Relaxed structures: Zn0.375Cd0.625S0.6875Se0.3125/Hg0.4375Zn0.5625Se on InP(110)

Each layer is strained to the substrate's lattice, and an alloy is one quasirandom cell.

Bulk Zn0.375Cd0.625S0.6875Se0.3125, strained in its (110) plane (10 Cd, 11 S, 5 Se and 6 Zn atoms), relaxed in r2SCAN+rVV10:
32
Lattice="8.3226 0 0 0 11.77 0 0 0 7.9645" pbc="T T T"
Zn 8.294 0.055 0.937
S 2.061 4.502 0.984
S 6.243 4.682 0.983
Zn 0.018 5.827 0.995
Zn 4.136 5.834 0.992
Se 1.954 10.359 0.984
S 6.396 10.407 0.979
Cd 4.212 11.74 0.989
Se 0.091 1.535 2.889
Zn 2.034 3.072 2.877
S 4.177 7.257 2.865
Cd 6.295 8.732 2.931
Se 4.059 1.671 2.994
Cd 6.281 3.085 2.951
S 8.313 7.136 2.977
Cd 2.041 8.645 2.98
Se 1.932 4.373 4.99
S 6.366 4.562 4.998
Cd 4.161 5.824 4.984
Zn 8.285 5.873 4.978
S 2.069 10.202 4.981
S 6.255 10.266 4.981
Cd 4.126 11.696 4.981
Cd 0.038 11.751 5.038
Se 4.067 1.679 6.959
Cd 6.346 3.027 7.016
S 8.314 7.137 6.979
Cd 2.046 8.634 6.969
Cd 6.288 8.716 7.015
S 0.108 1.539 7.081
Zn 1.984 3.015 7.081
S 4.175 7.257 7.093

A superlattice of the two layers (20 Cd, 14 Hg, 22 S, 42 Se and 30 Zn atoms), relaxed in r2SCAN:
128
Lattice="8.3226 0 0 0 11.77 0 0 0 32.4703" pbc="T T T"
S 6.244 4.553 0.807
Zn 8.246 0.004 0.873
Zn 4.177 5.791 0.907
S 6.367 10.318 0.877
Cd 4.237 11.75 0.86
S 2.073 4.498 0.97
Zn 8.31 5.78 0.989
Se 1.963 10.399 0.969
Se 0.086 1.492 2.823
Zn 2.041 3.021 2.825
S 4.184 7.2 2.782
Se 4.065 1.628 2.911
Cd 6.281 3.042 2.857
S 8.306 7.091 2.945
Cd 2.045 8.598 2.883
Cd 6.29 8.683 2.858
Se 1.935 4.327 4.928
S 6.367 4.516 4.909
Cd 4.16 5.781 4.919
Zn 8.289 5.823 4.932
S 2.073 10.142 4.91
S 6.259 10.227 4.895
Cd 4.121 11.647 4.897
Cd 0.051 11.702 4.967
Se 4.07 1.626 6.88
Cd 6.345 2.986 6.937
S 8.32 7.1 6.909
Cd 2.053 8.603 6.919
Cd 6.294 8.68 6.93
S 0.11 1.495 7.008
Zn 1.99 2.962 7.004
S 4.183 7.219 7.026
Zn 8.301 0.021 8.835
S 2.073 4.456 8.86
S 6.247 4.629 8.881
Zn 0.023 5.773 8.869
Zn 4.147 5.804 8.896
Se 1.964 10.323 8.902
S 6.405 10.369 8.86
Cd 4.224 11.708 8.889
Zn 2.046 3.022 10.743
Se 0.096 1.499 10.783
S 8.319 7.096 10.827
S 4.187 7.218 10.778
Cd 6.305 8.692 10.807
Se 4.069 1.63 10.901
Cd 6.285 3.056 10.874
Cd 2.048 8.606 10.901
Se 1.948 4.355 12.823
Zn 8.291 5.834 12.818
S 6.368 4.534 12.931
Cd 4.165 5.802 12.915
S 2.082 10.145 12.919
S 6.26 10.23 12.85
Cd 4.131 11.63 12.871
Cd 0.053 11.688 12.92
S 8.322 7.205 14.715
Zn 2.003 2.936 14.838
S 0.112 1.569 14.884
Se 4.063 1.595 14.853
Cd 6.318 2.976 14.929
Cd 6.243 8.66 14.861
Cd 2.095 8.621 14.953
S 4.183 7.174 15.072
Se 2.168 4.371 16.836
Hg 8.29 5.863 16.913
Hg 4.167 0.088 17.004
Hg 8.312 0.122 16.992
Zn 4.141 5.831 16.986
Se 6.254 10.226 16.969
Se 2.063 10.251 17.003
Se 6.107 4.367 17.162
Hg 2.083 3.017 19.134
Se 4.142 7.135 19.106
Se 4.282 1.523 19.23
Se 8.181 1.553 19.218
Zn 6.215 3.018 19.212
Se 8.316 7.239 19.19
Hg 2.11 8.835 19.243
Hg 6.198 8.84 19.235
Zn 4.19 0.113 21.214
Zn 8.279 0.124 21.216
Se 6.236 4.458 21.2
Zn 4.191 5.847 21.189
Zn 8.278 5.844 21.182
Se 2.078 10.614 21.198
Se 2.072 4.584 21.291
Se 6.223 10.469 21.336
Se 4.159 1.678 23.097
Se 8.317 1.703 23.114
Se 8.192 7.383 23.081
Zn 2.094 3.032 23.178
Zn 6.223 3.027 23.196
Se 4.304 7.265 23.208
Hg 2.127 8.778 23.162
Zn 6.217 8.822 23.18
Hg 4.202 0.118 25.228
Hg 8.267 0.122 25.243
Se 2.189 4.422 25.189
Zn 4.194 5.836 25.243
Se 6.236 10.181 25.198
Se 6.121 4.3 25.3
Hg 8.272 5.869 25.269
Se 2.074 10.333 25.297
Se 4.166 7.128 27.348
Zn 6.221 3.016 27.406
Se 4.294 1.524 27.472
Se 8.185 1.558 27.48
Hg 2.09 3.017 27.465
Se 0.007 7.253 27.535
Hg 2.133 8.831 27.466
Hg 6.207 8.851 27.496
Se 6.251 4.449 29.398
Zn 4.202 5.84 29.433
Se 2.086 10.628 29.427
Zn 4.196 0.146 29.48
Zn 8.284 0.145 29.483
Zn 8.283 5.846 29.513
Se 2.074 4.573 29.626
Se 6.235 10.472 29.597
Hg 2.08 8.752 31.344
Se 4.168 1.73 31.358
Zn 6.262 3.078 31.445
Se 4.312 7.318 31.408
Se 8.304 1.624 31.465
Se 8.189 7.293 31.493
Zn 6.272 8.875 31.494
Zn 2.054 3.055 31.567
